Relaxed crystal structures

Hg3AsS4Br (P63mc), relaxed in r2SCAN+D4:
{"group": "P6_3mc", "cell": {"a": 7.486, "c": 9.383}, "sites": [["Hg", "6c", 0.4957, 0.5043, 0], ["As", "2a", 0, 0, 0.0152], ["S", "2b", "1/3", "2/3", 0.1372], ["S", "6c", 0.1489, 0.8511, 0.3855], ["Br", "2b", "1/3", "2/3", 0.7209]]}

BiHg3Se4Br (P63mc), relaxed in r2SCAN+D4:
{"group": "P6_3mc", "cell": {"a": 8.009, "c": 9.303}, "sites": [["Hg", "6c", 0.4952, 0.5048, 0], ["Bi", "2a", 0, 0, 0.0644], ["Se", "2b", "1/3", "2/3", 0.1391], ["Se", "6c", 0.1547, 0.8453, 0.3879], ["Br", "2b", "1/3", "2/3", 0.7221]]}

BiHg3Te4Br (P63mc), relaxed in r2SCAN+D4:
{"group": "P6_3mc", "cell": {"a": 8.527, "c": 9.601}, "sites": [["Hg", "6c", 0.4982, 0.5018, 0], ["Bi", "2a", 0, 0, 0.0762], ["Te", "2b", "1/3", "2/3", 0.1365], ["Te", "6c", 0.154, 0.846, 0.3848], ["Br", "2b", "1/3", "2/3", 0.7141]]}

BiHg3Se4Cl (P63mc), relaxed in r2SCAN+D4:
{"group": "P6_3mc", "cell": {"a": 8.028, "c": 9.022}, "sites": [["Hg", "6c", 0.4962, 0.5038, 0], ["Bi", "2a", 0, 0, 0.0708], ["Se", "2b", "1/3", "2/3", 0.1381], ["Se", "6c", 0.1542, 0.8458, 0.3871], ["Cl", "2b", "1/3", "2/3", 0.7145]]}
